Relaxed structures from a DFT study of an O vacancy near the interface of SiO2 on Si3N4

They can include metastable forms and reference structures, such as a clean host or a free molecule. Learned potentials proposed many of the starting structures, and made any amorphous part.

A periodic cell (H11N81O74Si97), relaxed in HSE06:
263
Lattice="11.3 0 0 0 11.3 0 0.0291 0.0511 25.4063" pbc="T T T"
O 6.299 10.147 0.138
Si 6.863 8.628 0.249
Si 3.212 9.718 0.297
O 10.494 10.593 0.336
O 8.999 5.909 0.36
N 1.786 6.473 0.357
N 10.71 7.873 0.447
Si 9.629 2.255 0.703
O 4.997 5.921 0.796
N 4.19 8.367 0.817
O 11.081 2.948 0.947
N 1.672 9.265 0.875
Si 1.154 2.029 1.067
Si 6.128 4.798 1.087
N 3.773 11.14 1.076
N 8.298 3.099 1.304
Si 3.478 3.838 1.335
Si 5.504 10.914 1.28
Si 10.002 6.616 1.413
N 6.266 1.04 1.623
O 2.554 2.55 1.689
N 5.088 3.516 1.73
N 9.262 0.877 1.839
N 6.623 7.967 1.833
Si 10.62 11.134 1.893
N 11.198 5.51 2.01
Si 1.518 6.137 1.977
Si 7.772 1.6 2.085
N 0.678 0.887 2.22
N 2.712 4.97 2.344
N 7.111 5.284 2.433
Si 5.029 8.421 2.377
Si 1.302 9.195 2.573
Si 5.516 2.158 2.726
Si 8.032 3.895 2.814
N 5.199 10.062 2.796
N 9.145 7.109 2.898
H 10.271 9.058 2.943
N 10.982 9.775 2.858
Si 3.749 11.023 2.875
Si 7.391 6.925 2.954
N 1.47 7.547 3.083
N 7.071 2.547 3.421
Si 10.977 4.617 3.463
H 3.617 6.895 3.47
N 2.381 10.186 3.508
N 4.302 1.267 3.627
N 0.873 3.424 3.745
N 9.49 3.845 3.747
N 4.4 7.489 3.689
Si 0.709 1.693 3.832
Si 2.377 4.239 3.852
H 9.734 1.882 4.111
N 10.467 1.28 4.452
Si 9.652 6.716 4.53
N 11.158 5.996 4.647
N 6.821 7.377 4.577
N 2.411 5.665 4.736
Si 1.341 6.917 4.728
N 1.961 1.139 4.903
N 3.429 3.522 4.993
Si 3.525 1.859 5.101
N 8.434 5.552 5.109
Si 1.895 10.714 5.097
H 7.428 2.452 5.214
Si 5.239 7.202 5.156
Si 9.031 4.022 5.466
N 0.328 10.411 5.672
Si 10.286 0.307 5.784
N 9.259 7.779 5.837
Si 7.782 6.846 5.915
N 8.075 2.704 5.969
Si 3.308 4.984 5.96
N 4.869 5.659 6.016
N 1.856 7.692 6.215
N 3.075 10.135 6.234
N 8.922 10.683 6.277
H 10.829 5.023 6.391
H 5.563 10.668 6.396
N 5.064 8.271 6.548
N 4.184 1.527 6.676
N 10.161 4.315 6.673
Si 3.356 8.515 6.796
Si 9.29 9.082 6.884
Si 4.293 11.123 6.954
N 10.736 0.844 7.323
N 2.284 5.16 7.372
Si 5.798 5.264 7.425
N 7.003 6.55 7.389
Si 0.359 10.633 7.378
Si 7.48 2.48 7.559
N 6.073 3.536 7.645
Si 1.834 6.782 7.74
N 7.695 9.158 7.734
Si 6.328 8.13 7.84
Si 7.989 10.891 7.756
N 6.804 0.863 7.914
N 10.752 9.279 7.937
N 1.642 0.206 8.132
Si 4.682 2.543 8.077
N 0.587 3.153 8.275
Si 10.253 3.79 8.258
N 3.175 7.672 8.32
Si 0.543 1.489 8.409
N 8.938 2.7 8.522
Si 1.959 4.059 8.633
N 4.231 10.833 8.68
N 4.914 5.528 8.844
N 3.27 3.082 8.875
N 0.58 6.94 8.931
Si 5.67 0.367 9.225
N 8.881 11.16 9.201
Si 0.235 8.595 9.278
Si 4.307 6.999 9.434
N 5.624 8.134 9.447
Si 2.61 10.948 9.41
Si 9.437 1.446 9.599
N 10.219 4.854 9.602
H 5.282 4.965 9.6
N 5.104 1.856 9.696
N 1.701 9.519 9.814
N 11.122 1.248 9.976
N 1.706 4.831 10.163
H 9.381 4.808 10.161
Si 0.245 5.742 10.204
N 6.473 10.649 10.29
Si 3.575 2.289 10.404
N 2.452 0.966 10.661
Si 8.055 11.185 10.69
Si 5.869 9.134 10.817
N 10.912 8.688 10.877
N 8.494 1.567 11.01
N 3.871 6.47 11.027
H 8.805 7.052 11.02
Si 0.7 0.82 11.368
Si 2.916 5.016 11.356
Si 1.2 9.181 11.419
N 3.64 3.459 11.712
N 11.173 6.271 11.838
Si 9.97 7.552 11.762
O 7.029 8.737 11.913
N 4.468 9.156 11.859
N 1.085 10.635 12.23
Si 3.78 7.629 12.293
N 8.663 10.745 12.256
N 2.063 8.014 12.38
Si 9.113 1.135 12.529
N 10.845 1.485 12.623
O 2.218 5.421 12.786
Si 1.156 6.643 12.933
O 5.528 4.735 12.976
Si 7.364 9.942 12.991
N 6.01 11.077 13.017
Si 4.462 3.517 13.275
N 9.585 8.167 13.312
Si 4.487 10.25 13.272
H 10.159 8.974 13.53
O 5.375 2.246 13.621
Si 2.129 10.719 13.589
O 8.039 1.632 13.683
N 4.65 7.08 13.75
Si 6.49 1.146 13.943
Si 5.976 5.966 13.929
O 7.434 6.736 13.898
O 1.741 0.901 14.102
Si 0.327 1.724 14.106
O 0.885 3.207 14.419
O 0.823 7.028 14.483
Si 8.378 7.95 14.503
O 3.468 3.664 14.592
N 7.5 9.431 14.627
O 1.618 9.618 14.679
N 4.785 9.597 14.891
Si 4.493 7.956 15.235
O 10.58 1.267 15.251
O 6.152 5.178 15.344
Si 1.541 8.174 15.41
O 6.383 0.538 15.457
Si 2.123 3.363 15.478
Si 6.243 10.204 15.611
O 3.023 7.678 15.812
O 9.081 7.815 15.951
O 5.606 7.43 16.322
O 2.219 1.98 16.382
O 1.607 4.553 16.49
Si 10.307 1.848 16.735
Si 6.315 6.008 16.718
O 10.552 3.424 16.799
O 0.803 8.404 16.819
O 10.534 5.923 16.875
O 8.786 1.576 17.136
Si 9.28 6.86 17.236
O 6.127 9.975 17.226
Si 0.159 4.666 17.261
O 7.817 6.141 17.316
Si 1.659 1.01 17.589
O 1.931 10.692 17.567
O 0.063 1.149 17.726
O 5.492 5.167 17.781
Si 1.205 9.326 18.098
O 4.75 2.815 18.412
Si 8.009 1.805 18.525
O 7.322 3.275 18.59
Si 5.865 10.782 18.61
O 6.883 0.702 18.663
O 9.618 7.563 18.666
O 4.429 0.195 18.806
Si 5.854 3.947 18.759
O 11.085 9.724 18.766
O 2.356 1.635 18.893
O 0.351 4.689 18.854
O 2.103 8.427 19.134
Si 3.928 1.678 19.215
Si 9.971 8.871 19.568
O 9.057 1.519 19.712
O 8.57 9.621 19.804
O 6.055 9.845 19.925
O 5.776 4.657 20.202
O 3.824 6.563 20.177
Si 0.69 4.862 20.417
Si 2.463 7.441 20.392
O 4.047 2.165 20.748
O 1.874 3.805 20.72
O 1.243 6.383 20.651
Si 7.37 9.864 20.874
Si 4.838 5.647 21.073
O 10.598 8.743 21.07
Si 8.965 0.997 21.241
O 10.654 4.512 21.308
O 7.65 0.052 21.5
Si 3.165 3.272 21.532
O 10.227 0.06 21.613
O 2.772 8.373 21.693
O 3.994 4.593 21.974
O 5.77 6.595 21.963
O 7.272 8.735 22.03
O 8.959 2.399 22.051
Si 10.827 9.96 22.149
O 1.107 10.252 22.379
Si 10.038 3.537 22.479
O 2.667 2.482 22.824
Si 6.804 7.419 22.879
O 11.282 2.675 23.023
Si 2.154 9.161 22.953
O 8.069 6.477 23.271
O 10.119 9.47 23.511
Si 1.408 2.947 23.69
O 9.321 4.328 23.699
O 1.447 4.626 23.756
O 1.236 8.122 23.797
O 3.667 6.551 24.022
O 3.204 9.773 24.045
Si 8.321 5.364 24.436
N 6.109 7.786 24.4
Si 2.533 5.508 24.593
H 9.53 1.823 24.738
O 1.512 1.894 24.917
O 6.917 4.761 25.024
Si 4.704 7.165 25.143
Si 9.952 9.274 25.101
O 3.346 4.241 25.194
Si 1.061 7.987 25.392
O 8.436 8.888 25.365

A periodic cell (H11N81O74Si97, charge -1, net moment 1 μB), relaxed in HSE06:
263
Lattice="11.3 0 0 0 11.3 0 0.0291 0.0511 25.4063" pbc="T T T"
O 6.31 10.147 0.132
Si 6.871 8.627 0.25
Si 3.221 9.721 0.293
O 10.498 10.594 0.333
O 9.002 5.921 0.361
N 1.796 6.477 0.354
N 10.72 7.873 0.446
Si 9.641 2.26 0.705
O 5.004 5.923 0.797
N 4.199 8.37 0.816
O 11.094 2.954 0.941
N 1.681 9.27 0.867
Si 1.162 2.029 1.068
Si 6.137 4.801 1.092
N 3.786 11.143 1.064
N 8.311 3.107 1.302
Si 3.488 3.839 1.33
Si 5.516 10.919 1.273
Si 10.012 6.618 1.417
N 6.279 1.045 1.61
O 2.568 2.548 1.677
N 5.098 3.519 1.724
N 9.272 0.881 1.837
N 6.633 7.968 1.833
Si 10.628 11.137 1.893
N 11.209 5.512 2.004
Si 1.529 6.14 1.976
Si 7.783 1.606 2.082
N 0.685 0.889 2.217
N 2.719 4.968 2.334
N 7.121 5.287 2.434
Si 5.041 8.426 2.38
Si 1.313 9.199 2.57
Si 5.528 2.16 2.719
Si 8.046 3.899 2.818
N 10.993 9.775 2.85
N 5.211 10.069 2.787
N 9.158 7.11 2.898
Si 3.76 11.03 2.867
Si 7.404 6.927 2.958
H 10.281 9.061 2.953
N 1.483 7.55 3.077
N 7.081 2.55 3.414
Si 10.992 4.619 3.461
H 3.628 6.909 3.483
N 2.392 10.194 3.492
N 4.313 1.271 3.61
N 0.888 3.425 3.736
N 9.505 3.847 3.742
N 4.419 7.497 3.691
Si 0.721 1.694 3.837
Si 2.39 4.243 3.848
H 9.747 1.881 4.136
N 10.484 1.275 4.458
Si 9.668 6.712 4.534
N 11.176 5.996 4.637
N 6.84 7.379 4.575
N 2.433 5.672 4.722
Si 1.359 6.921 4.729
N 1.982 1.141 4.888
N 3.446 3.528 4.98
Si 3.543 1.864 5.093
N 8.449 5.549 5.107
Si 1.915 10.716 5.094
H 7.456 2.438 5.226
Si 5.259 7.208 5.163
Si 9.053 4.02 5.47
N 0.353 10.409 5.666
Si 10.314 0.307 5.803
N 9.281 7.774 5.835
Si 7.803 6.848 5.918
N 8.118 2.689 5.965
Si 3.326 4.991 5.956
N 4.888 5.663 6.009
N 1.873 7.697 6.208
N 3.111 10.131 6.198
H 5.61 10.693 6.247
N 8.956 10.669 6.28
H 10.85 5.019 6.408
N 5.089 8.279 6.546
N 4.227 1.525 6.641
N 10.183 4.307 6.673
Si 3.378 8.521 6.795
Si 9.324 9.074 6.893
Si 4.364 11.111 6.885
N 10.765 0.83 7.34
N 2.294 5.159 7.353
Si 5.826 5.258 7.418
N 7.021 6.553 7.385
Si 0.389 10.625 7.38
Si 7.524 2.464 7.563
N 6.117 3.536 7.611
Si 1.846 6.779 7.736
N 7.725 9.15 7.738
Si 6.35 8.134 7.849
Si 8.038 10.884 7.769
N 6.845 0.842 7.878
N 10.785 9.266 7.93
Si 4.722 2.545 8.046
N 1.673 0.186 8.118
N 0.627 3.128 8.243
Si 10.29 3.754 8.255
N 3.197 7.66 8.304
Si 0.572 1.462 8.456
N 8.972 2.671 8.532
Si 1.987 4.043 8.614
N 4.303 10.785 8.589
N 3.321 3.097 8.847
N 4.939 5.522 8.832
N 0.59 6.94 8.918
Si 5.699 0.348 9.18
N 8.907 11.149 9.224
Si 0.274 8.601 9.285
Si 4.321 6.988 9.428
N 5.632 8.126 9.447
Si 2.68 10.924 9.373
N 5.172 1.858 9.633
N 10.238 4.842 9.579
H 5.277 4.939 9.587
Si 9.475 1.435 9.655
N 1.742 9.502 9.801
N 11.156 1.276 10.019
N 1.72 4.832 10.131
H 9.425 4.743 10.166
Si 0.255 5.737 10.182
N 6.467 10.638 10.28
Si 3.638 2.25 10.361
N 2.633 0.885 10.564
Si 8.043 11.175 10.696
Si 5.84 9.136 10.818
N 10.931 8.719 10.874
N 8.462 1.552 11.02
N 3.872 6.463 11.014
H 8.818 7.096 10.974
Si 2.92 4.997 11.329
Si 1.212 9.254 11.417
Si 0.797 1.05 11.485
N 3.661 3.448 11.67
Si 9.98 7.577 11.736
N 11.165 6.276 11.807
O 6.974 8.715 11.927
N 4.431 9.156 11.852
N 1.115 10.71 12.22
Si 3.753 7.625 12.278
N 8.585 10.73 12.276
N 2.046 8.023 12.369
Si 9.021 1.121 12.574
N 10.678 1.453 12.724
O 2.211 5.418 12.751
Si 1.147 6.642 12.902
O 5.506 4.701 12.993
Si 7.291 9.933 12.995
N 5.938 11.059 13.03
Si 4.406 3.502 13.264
N 9.569 8.163 13.297
Si 4.416 10.243 13.28
H 10.109 8.997 13.503
Si 2.069 10.728 13.624
O 7.917 1.632 13.698
O 5.266 2.211 13.658
N 4.63 7.063 13.741
Si 5.953 5.947 13.923
O 7.416 6.713 13.889
Si 6.394 1.124 13.964
Si 0.232 1.692 14.138
O 1.619 0.825 14.285
O 0.815 3.173 14.462
O 0.803 6.984 14.464
Si 8.351 7.941 14.479
O 3.399 3.674 14.574
N 7.449 9.408 14.629
O 1.586 9.56 14.664
N 4.732 9.57 14.903
Si 4.455 7.927 15.227
O 10.513 1.261 15.329
O 6.133 5.172 15.348
Si 1.514 8.129 15.396
O 6.305 0.508 15.479
Si 2.071 3.356 15.477
Si 6.191 10.173 15.616
O 2.991 7.625 15.811
O 9.047 7.804 15.937
O 5.567 7.418 16.329
O 2.218 2.017 16.442
O 1.559 4.558 16.489
Si 6.285 6.003 16.717
Si 10.273 1.851 16.791
O 0.787 8.378 16.816
O 10.492 3.433 16.874
O 10.499 5.93 16.888
O 8.752 1.56 17.188
Si 9.242 6.866 17.229
O 6.104 9.956 17.243
Si 0.125 4.673 17.272
O 7.781 6.145 17.33
Si 1.636 1.019 17.606
O 1.9 10.695 17.557
O 0.045 1.173 17.785
O 5.463 5.155 17.781
Si 1.185 9.321 18.077
O 4.722 2.801 18.419
Si 7.972 1.799 18.563
O 7.288 3.268 18.619
Si 5.843 10.764 18.622
O 6.852 0.691 18.709
O 9.575 7.577 18.662
O 4.407 0.175 18.827
Si 5.82 3.94 18.762
O 11.067 9.722 18.752
O 2.335 1.602 18.934
O 0.344 4.724 18.865
O 2.081 8.431 19.133
Si 3.91 1.662 19.227
Si 9.952 8.879 19.558
O 9.022 1.529 19.753
O 8.561 9.646 19.814
O 6.04 9.832 19.944
O 5.747 4.656 20.204
O 3.812 6.573 20.179
Si 0.683 4.872 20.425
Si 2.45 7.452 20.389
O 1.865 3.81 20.724
O 1.238 6.391 20.677
O 4.045 2.169 20.757
Si 7.359 9.866 20.884
Si 4.822 5.654 21.075
O 10.587 8.75 21.061
Si 8.945 0.996 21.273
O 10.647 4.512 21.318
O 7.633 0.047 21.534
Si 3.159 3.276 21.532
O 10.213 0.062 21.633
O 2.772 8.387 21.687
O 3.978 4.603 21.98
O 5.765 6.595 21.963
O 7.277 8.728 22.034
O 8.95 2.396 22.089
Si 10.82 9.958 22.148
O 1.1 10.254 22.378
Si 10.038 3.536 22.492
O 2.667 2.485 22.826
Si 6.804 7.413 22.879
O 11.286 2.674 23.025
Si 2.154 9.168 22.95
O 8.068 6.468 23.266
O 10.122 9.46 23.512
Si 1.41 2.947 23.695
O 9.334 4.333 23.714
O 1.448 4.626 23.763
O 1.243 8.123 23.793
O 3.675 6.553 24.021
O 3.208 9.777 24.039
Si 8.326 5.367 24.442
N 6.116 7.784 24.401
Si 2.54 5.509 24.593
H 9.541 1.826 24.741
O 1.515 1.889 24.916
O 6.922 4.763 25.026
Si 4.709 7.166 25.145
Si 9.96 9.273 25.103
O 3.358 4.242 25.187
Si 1.071 7.989 25.39
O 8.443 8.885 25.364

A periodic cell (H11N81O74Si97, charge -2, net moment 2 μB), relaxed in HSE06:
263
Lattice="11.3 0 0 0 11.3 0 0.0291 0.0511 25.4063" pbc="T T T"
O 6.315 10.115 0.12
Si 6.879 8.597 0.246
Si 3.23 9.685 0.299
O 10.514 10.567 0.331
O 9.006 5.909 0.358
N 1.793 6.451 0.354
N 10.723 7.848 0.441
Si 9.653 2.231 0.707
O 5.019 5.888 0.784
N 4.209 8.332 0.804
O 11.107 2.926 0.922
N 1.693 9.232 0.88
Si 1.177 2.005 1.063
Si 6.151 4.768 1.096
N 3.797 11.104 1.061
N 8.328 3.082 1.306
Si 3.495 3.825 1.348
Si 5.529 10.886 1.27
Si 10.019 6.596 1.425
N 6.296 1.015 1.597
O 2.577 2.528 1.671
N 5.109 3.487 1.716
N 9.284 0.85 1.828
N 6.647 7.928 1.816
Si 10.647 11.11 1.897
N 11.21 5.487 2.006
Si 1.531 6.116 1.984
Si 7.795 1.578 2.081
N 0.698 0.865 2.207
N 2.728 4.964 2.341
N 7.135 5.261 2.434
Si 5.053 8.38 2.371
Si 1.331 9.15 2.591
Si 5.534 2.124 2.715
Si 8.057 3.872 2.826
N 11.01 9.743 2.848
N 5.229 10.021 2.772
N 9.171 7.1 2.897
Si 3.776 10.978 2.867
Si 7.418 6.905 2.967
H 10.29 9.04 2.973
N 1.51 7.502 3.097
N 7.09 2.518 3.409
Si 11.005 4.603 3.478
H 3.669 6.825 3.465
N 2.405 10.155 3.498
N 4.34 1.199 3.586
N 0.905 3.413 3.732
N 4.427 7.457 3.674
Si 0.735 1.685 3.829
N 9.511 3.835 3.755
Si 2.424 4.235 3.864
H 9.774 1.915 4.151
N 10.49 1.266 4.438
Si 9.69 6.711 4.54
N 11.192 5.977 4.641
N 6.846 7.394 4.564
N 3.552 3.474 4.84
N 2.473 5.591 4.825
Si 1.413 6.851 4.765
N 1.994 1.122 4.86
Si 3.565 1.83 5.046
N 8.452 5.561 5.092
Si 1.917 10.704 5.097
H 7.479 2.413 5.237
Si 5.261 7.186 5.159
Si 9.045 4.031 5.482
N 0.351 10.422 5.668
Si 10.312 0.32 5.8
N 9.293 7.783 5.83
Si 7.806 6.862 5.911
N 8.138 2.68 5.971
N 4.93 5.659 5.977
Si 3.428 4.803 6.067
N 1.867 7.706 6.208
N 3.104 10.133 6.211
H 5.595 10.686 6.268
N 8.955 10.682 6.279
H 10.823 5.055 6.443
N 5.083 8.275 6.535
N 4.211 1.53 6.61
N 10.145 4.351 6.701
Si 3.374 8.517 6.792
Si 9.324 9.088 6.891
Si 4.35 11.132 6.893
N 10.761 0.85 7.335
N 2.24 5.18 7.389
Si 5.834 5.261 7.397
N 7.032 6.575 7.381
Si 0.39 10.649 7.38
Si 7.517 2.477 7.573
N 6.168 3.568 7.622
Si 1.833 6.789 7.739
N 7.725 9.164 7.736
Si 6.347 8.145 7.835
Si 8.032 10.9 7.771
N 6.85 0.855 7.866
Si 4.605 2.73 7.923
N 10.781 9.293 7.934
N 1.664 0.217 8.128
N 0.571 3.159 8.271
Si 10.252 3.787 8.279
N 3.185 7.677 8.309
Si 0.557 1.492 8.456
N 8.966 2.68 8.549
Si 1.927 4.081 8.643
N 4.291 10.823 8.597
N 4.957 5.544 8.828
N 3.218 3.093 8.886
N 0.577 6.973 8.936
Si 5.676 0.438 9.153
N 8.897 11.164 9.235
Si 0.268 8.63 9.289
Si 4.319 7 9.417
N 5.622 8.155 9.436
Si 2.679 10.951 9.376
N 5.142 1.948 9.567
N 10.196 4.892 9.595
H 5.307 4.963 9.579
Si 9.474 1.448 9.663
N 1.737 9.53 9.809
N 11.156 1.28 10.027
H 9.392 4.778 10.193
N 1.668 4.853 10.174
Si 0.224 5.775 10.194
Si 3.631 2.269 10.346
N 6.426 10.708 10.279
N 2.635 0.887 10.596
Si 8.012 11.212 10.692
Si 5.817 9.187 10.79
N 10.923 8.754 10.882
N 8.455 1.58 11.027
N 3.857 6.477 11.009
H 8.805 7.139 10.98
Si 2.896 5.012 11.334
Si 1.206 9.278 11.419
Si 0.822 1.061 11.473
N 3.641 3.466 11.681
Si 9.97 7.617 11.739
N 11.142 6.311 11.825
N 4.417 9.179 11.849
O 6.952 8.754 11.905
N 1.103 10.726 12.236
Si 3.744 7.643 12.265
N 8.563 10.756 12.273
N 2.038 8.047 12.38
Si 9.011 1.141 12.575
N 10.666 1.468 12.732
O 2.203 5.448 12.768
Si 1.135 6.667 12.905
O 5.505 4.717 12.992
Si 7.271 9.956 12.983
N 5.919 11.08 13.043
Si 4.395 3.522 13.256
N 9.558 8.206 13.3
Si 4.4 10.258 13.275
H 10.071 9.062 13.487
Si 2.062 10.743 13.63
O 7.906 1.648 13.707
O 5.257 2.236 13.673
N 4.628 7.082 13.737
Si 5.951 5.967 13.91
O 7.414 6.736 13.879
Si 6.382 1.146 13.969
Si 0.228 1.7 14.132
O 1.62 0.842 14.297
O 0.805 3.184 14.472
O 0.787 7.005 14.472
Si 8.341 7.968 14.472
O 3.394 3.696 14.582
N 7.434 9.427 14.622
O 1.578 9.583 14.683
N 4.717 9.585 14.907
Si 4.447 7.94 15.221
O 10.522 1.261 15.338
O 6.142 5.192 15.338
Si 1.507 8.145 15.395
O 6.292 0.527 15.489
Si 2.067 3.369 15.476
Si 6.178 10.191 15.607
O 2.983 7.635 15.809
O 9.031 7.818 15.936
O 5.551 7.426 16.335
O 2.22 2.033 16.451
O 1.548 4.566 16.494
Si 6.278 6.015 16.71
Si 10.274 1.854 16.793
O 0.786 8.383 16.824
O 10.475 3.438 16.879
O 10.485 5.934 16.886
O 8.757 1.547 17.195
Si 9.231 6.877 17.223
O 6.107 9.962 17.239
Si 0.112 4.679 17.27
O 7.77 6.16 17.338
Si 1.637 1.028 17.606
O 1.899 10.703 17.561
O 0.048 1.189 17.796
O 5.462 5.147 17.766
Si 1.187 9.327 18.079
O 4.729 2.792 18.407
Si 7.976 1.793 18.566
O 7.294 3.265 18.613
Si 5.848 10.76 18.621
O 6.851 0.691 18.72
Si 5.824 3.935 18.747
O 9.575 7.584 18.657
O 4.41 0.168 18.829
O 11.07 9.729 18.758
O 2.342 1.6 18.937
O 0.332 4.727 18.865
O 2.082 8.435 19.137
Si 3.917 1.657 19.222
Si 9.955 8.881 19.557
O 9.022 1.523 19.758
O 8.565 9.649 19.813
O 6.045 9.825 19.942
O 5.748 4.652 20.188
O 3.812 6.568 20.169
Si 0.684 4.865 20.422
Si 2.451 7.448 20.388
O 4.057 2.17 20.749
O 1.873 3.807 20.71
O 1.239 6.385 20.672
Si 7.363 9.856 20.886
Si 4.825 5.649 21.064
O 10.587 8.739 21.058
Si 8.951 0.985 21.278
O 10.656 4.498 21.319
Si 3.163 3.271 21.525
O 7.637 11.336 21.539
O 10.218 0.048 21.631
O 2.776 8.373 21.689
O 5.774 6.587 21.945
O 3.983 4.597 21.969
O 7.287 8.71 22.027
O 8.959 2.384 22.093
Si 10.825 9.943 22.151
O 1.106 10.236 22.375
Si 10.052 3.522 22.497
O 2.673 2.471 22.811
Si 6.814 7.393 22.874
O 11.3 2.655 23.017
Si 2.156 9.149 22.958
O 8.074 6.44 23.255
O 10.128 9.443 23.51
Si 1.423 2.928 23.696
O 9.351 4.321 23.716
O 1.459 4.605 23.755
O 1.243 8.106 23.796
O 3.679 6.523 24.017
O 3.211 9.755 24.041
Si 8.335 5.348 24.446
N 6.123 7.756 24.39
Si 2.543 5.486 24.603
H 9.543 1.806 24.739
O 1.533 1.863 24.907
O 6.936 4.734 25.023
Si 4.72 7.132 25.139
Si 9.968 9.249 25.105
O 3.354 4.219 25.199
O 8.448 8.864 25.342
Si 1.074 7.965 25.396
